Relaxed surfaces of CdZnSeS (R3m)

Miller indices refer to the conventional cell with roughly a = 4.1 Å, c = 20.5 Å. A slab's termination, or an adsorbate's site, needn't be the most stable one. Unless it was free, the lattice is the bulk crystal's, which may come from another functional.

A (11-20) slab (7 Cd, 7 S, 7 Se and 7 Zn atoms), relaxed in r2SCAN:
28
Lattice="7.0059 0 0 2.3353 6.7644 0 0 0 26.5145" pbc="T T F"
Se 4.762 5.576 6.736
Cd 0.319 0.073 7.445
S 6.942 2.512 7.41
Zn 4.9 3.455 7.854
Cd 5.765 6.697 8.912
Se 8.131 5.62 9.128
S 3.423 2.475 9.346
Zn 1.102 3.168 9.303
Se 4.66 5.661 11.116
Cd 9.275 6.74 11.199
S 6.942 2.516 11.305
Zn 4.622 3.2 11.317
S 3.434 2.512 13.257
Zn 1.11 3.197 13.257
Se 8.132 5.645 13.257
Cd 5.749 6.715 13.257
S 6.942 2.516 15.209
Zn 4.622 3.2 15.197
Cd 9.275 6.74 15.316
Se 4.66 5.661 15.398
S 3.423 2.475 17.168
Zn 1.102 3.168 17.211
Se 8.131 5.62 17.387
Cd 5.765 6.697 17.602
Zn 4.9 3.455 18.66
Cd 0.319 0.073 19.069
S 6.942 2.512 19.104
Se 4.762 5.576 19.778

A (01-18) slab (7 Cd, 7 S, 7 Se and 7 Zn atoms), relaxed in r2SCAN with the first 12 atoms held:
28
Lattice="4.0448 0 0 0 11.5332 0 0 0 26.9353" pbc="T T F"
Se 0 1.602 11.299
Zn 2.022 8.866 11.377
Cd 2.022 3.209 11.527
S 0 7.529 11.521
Zn 0 6.029 13.431
Se 2.022 10.298 13.354
Cd 0 0.371 13.582
S 2.022 4.692 13.575
Se 0 7.461 15.408
Zn 2.022 3.192 15.486
S 0 1.854 15.63
Cd 2.022 9.067 15.636
Se 0 7.42 6.887
S 0 1.436 7.488
Cd 2.022 8.749 7.656
Zn 2.022 2.462 7.964
Se 2.022 4.518 9.227
Cd 0 6.213 9.238
Zn 0 0.09 9.368
S 2.022 10.354 9.549
S 2.022 10.711 17.513
Zn 0 0.451 17.6
Se 2.022 4.562 17.564
Cd 0 6.237 17.749
Zn 2.022 8.963 19.007
Cd 2.022 2.674 19.291
S 0 8.004 19.552
Se 0 1.256 19.906
